Relaxed point defects in TaSi (Immm)

Each is one defect in a periodic cell, named by the atoms that it adds and removes. Nearby atoms may have rearranged, and its site needn't be the most stable one. Unless it was free, the lattice is the bulk crystal's, which may come from another functional.

Sb in place of one Ta atom (SbSi24Ta23), relaxed in r2SCAN:
48
Lattice="-3.3869 4.9675 7.7824 -3.3869 4.9675 -7.7824 -10.1606 0 0" pbc="T T T"
Sb -13.543 4.971 -5.371
Ta -10.161 4.966 -5.439
Ta -6.763 4.976 -5.439
Si -8.463 3.679 -3.913
Si -8.461 6.262 -3.912
Si -11.725 3.629 -3.812
Si -5.184 3.629 -3.804
Si -11.74 6.311 -3.804
Si -5.199 6.312 -3.811
Ta -13.542 4.97 -2.371
Ta -10.12 4.979 -2.342
Ta -6.803 4.962 -2.342
Ta -8.442 2.501 -1.548
Ta -5.084 2.474 -1.518
Ta -1.701 2.481 -1.537
Ta -8.482 7.439 -1.548
Ta -15.223 7.46 -1.536
Ta -11.84 7.467 -1.517
Si -10.142 1.233 -0.109
Si -6.782 8.707 -0.109
Si -6.772 1.189 0.005
Si -3.389 1.182 0.002
Si -10.16 3.774 -0.003
Si -6.78 3.777 0.018
Si -3.375 3.783 -0.003
Si -13.549 6.157 -0.003
Si -10.144 6.164 0.018
Si -6.765 6.166 -0.003
Si -13.534 8.759 0.002
Si -10.152 8.752 0.005
Ta -8.464 2.48 1.538
Ta -5.073 2.489 1.523
Ta -1.694 2.483 1.527
Ta -15.231 7.457 1.527
Ta -11.851 7.452 1.522
Ta -8.46 7.461 1.538
Ta -13.542 4.97 2.347
Ta -10.143 4.961 2.352
Ta -6.781 4.98 2.352
Si -11.824 3.69 3.889
Si -8.477 3.687 3.904
Si -5.082 3.675 3.881
Si -11.842 6.266 3.881
Si -8.447 6.254 3.903
Si -5.1 6.251 3.889
Ta -13.542 4.97 5.404
Ta -10.158 4.975 5.429
Ta -6.766 4.966 5.429

Sb in place of one Si atom (SbSi23Ta24), relaxed in r2SCAN:
48
Lattice="-3.3869 4.9675 7.7824 -3.3869 4.9675 -7.7824 -10.1606 0 0" pbc="T T T"
Ta -3.379 4.895 -5.356
Ta -10.161 4.982 -5.427
Ta -6.767 4.978 -5.428
Si -11.817 3.667 -3.887
Si -8.466 3.69 -3.908
Si -5.103 3.662 -3.877
Si -11.852 6.276 -3.89
Si -8.46 6.261 -3.9
Si -5.074 6.259 -3.901
Ta -10.154 4.985 -2.358
Ta -6.772 4.971 -2.359
Ta -3.381 4.96 -2.364
Ta -11.888 2.546 -1.551
Ta -8.421 2.554 -1.563
Ta -5.076 2.484 -1.531
Ta -15.223 7.438 -1.545
Ta -8.472 7.441 -1.547
Ta -11.852 7.469 -1.526
Sb -10.145 1.125 0.002
Si -6.763 1.207 0.002
Si -3.392 1.205 0.002
Si -10.155 3.846 0.002
Si -6.745 3.785 0.002
Si -3.406 3.797 0.002
Si -6.765 6.134 0.002
Si -13.539 6.164 0.002
Si -10.162 6.188 0.002
Si -6.767 8.58 0.002
Si -13.553 8.756 0.002
Si -10.147 8.757 0.002
Ta -5.076 2.484 1.535
Ta -15.223 7.438 1.548
Ta -11.852 7.469 1.53
Ta -11.888 2.546 1.555
Ta -8.421 2.554 1.567
Ta -8.472 7.442 1.551
Ta -10.153 4.985 2.362
Ta -6.772 4.971 2.363
Ta -3.381 4.96 2.367
Si -11.817 3.667 3.891
Si -8.466 3.69 3.912
Si -5.103 3.662 3.881
Si -11.852 6.276 3.894
Si -8.46 6.261 3.904
Si -5.074 6.259 3.905
Ta -3.379 4.895 5.36
Ta -10.161 4.982 5.431
Ta -6.767 4.978 5.432
